Relaxed surfaces of PKLi2 (P6/mmm)

Miller indices refer to the conventional cell with roughly a = 4.3 Å, c = 6.2 Å. A slab's termination, or an adsorbate's site, needn't be the most stable one. Unless it was free, the lattice is the bulk crystal's, which may come from another functional.

A (10-10) slab (4 K, 8 Li and 4 P atoms), relaxed in r2SCAN with the first 6 atoms held:
16
Lattice="4.4049 0 0 0 6.2785 0 0 0 29.5473" pbc="T T F"
P 0 0 12.866
K 0 3.139 12.866
Li 2.202 0 14.138
Li 0 0 15.409
P 2.202 0 16.681
K 2.202 3.139 16.681
Li 0 0 7.931
K 2.202 3.139 8.776
P 2.202 0 9.029
Li 0 0 10.37
Li 2.202 0 11.598
Li 0 0 17.949
Li 2.202 0 19.177
P 0 0 20.519
K 0 3.139 20.771
Li 2.202 0 21.616

A (10-12) slab (6 K, 12 Li and 6 P atoms), relaxed in r2SCAN with the first 8 atoms held:
24
Lattice="4.4049 0 0 0 9.8807 0 0 0 29.2959" pbc="T T F"
Li 0 2.026 12.628
P 2.202 1.044 13.436
K 0 5.984 13.436
Li 0 0.062 14.244
Li 2.202 8.961 15.052
K 2.202 3.039 15.86
P 0 7.979 15.86
Li 2.202 6.997 16.668
K 0 4.307 7.77
Li 0 7.64 7.799
P 2.202 6.874 8.624
Li 0 6.282 9.923
Li 2.202 4.928 10.262
K 2.202 9.576 10.563
P 0 3.96 10.966
Li 2.202 2.991 11.825
Li 0 6.032 17.47
P 2.202 5.063 18.33
K 0 9.328 18.733
Li 0 4.094 19.034
Li 2.202 2.741 19.372
P 0 2.149 20.672
Li 2.202 1.383 21.497
K 2.202 4.716 21.526

A (10-13) slab (14 K, 28 Li and 14 P atoms), relaxed in r2SCAN with the first 18 atoms held:
56
Lattice="8.8097 0 0 2.2024 13.0533 0 0 0 28.4038" pbc="T T F"
P 4.405 12.729 12.367
P 8.81 12.729 12.367
Li 2.202 11.614 12.979
Li 6.607 11.614 12.979
K 4.405 4.53 13.284
K 8.81 4.53 13.284
Li 4.405 10.499 13.59
Li 8.81 10.499 13.59
P 2.202 9.384 14.202
P 6.607 9.384 14.202
Li 4.405 8.269 14.814
Li 8.81 8.269 14.814
K 2.202 1.185 15.119
K 6.607 1.185 15.119
Li 2.202 7.155 15.425
Li 6.607 7.155 15.425
P 4.405 6.04 16.037
P 8.81 6.04 16.037
K 8.81 4.36 7.175
Li 4.404 6.972 8.021
Li 8.81 7.309 8.349
P 2.159 6.289 8.865
P 6.651 6.288 8.863
K 2.259 0.469 9.218
K 6.552 0.462 9.222
Li 4.405 5.208 9.647
Li 2.224 3.961 9.773
Li 6.585 3.959 9.772
Li 8.81 5.37 9.933
P 8.81 2.809 10.348
P 4.404 2.829 10.518
K 2.287 8.515 11.173
K 6.522 8.503 11.178
Li 2.2 2.065 11.539
Li 6.61 2.065 11.54
Li 4.406 0.749 11.846
Li 8.808 0.71 11.754
Li 6.606 4.966 16.558
Li 2.204 5.005 16.65
Li 8.813 3.65 16.865
Li 4.402 3.65 16.864
K 2.118 10.253 17.231
K 6.693 10.265 17.226
P 6.608 2.886 17.886
P 2.202 2.906 18.055
Li 2.202 0.345 18.471
Li 4.427 1.757 18.632
Li 8.788 1.754 18.63
Li 6.608 0.507 18.757
K 8.753 5.246 19.185
K 4.46 5.253 19.182
P 2.246 12.479 19.539
P 6.564 12.481 19.541
Li 4.404 11.46 20.055
Li 8.811 11.796 20.383
K 2.202 1.355 21.229

A (0001) slab (4 K, 8 Li and 4 P atoms), relaxed in r2SCAN with the first 2 atoms held:
16
Lattice="4.4049 0 0 0 7.6295 0 0 0 28.1169" pbc="T T F"
K 0 0 14.058
K 2.202 3.815 14.058
K 0 0 8.021
Li 0 2.571 10.818
Li 0 5.059 10.818
P 2.202 3.815 10.871
P 0 0 10.968
Li 2.202 1.3 10.957
Li 2.202 6.329 10.957
P 2.202 3.815 17.149
P 0 0 17.246
Li 0 2.514 17.16
Li 0 5.115 17.16
Li 2.202 1.244 17.299
Li 2.202 6.385 17.299
K 2.202 3.815 20.096
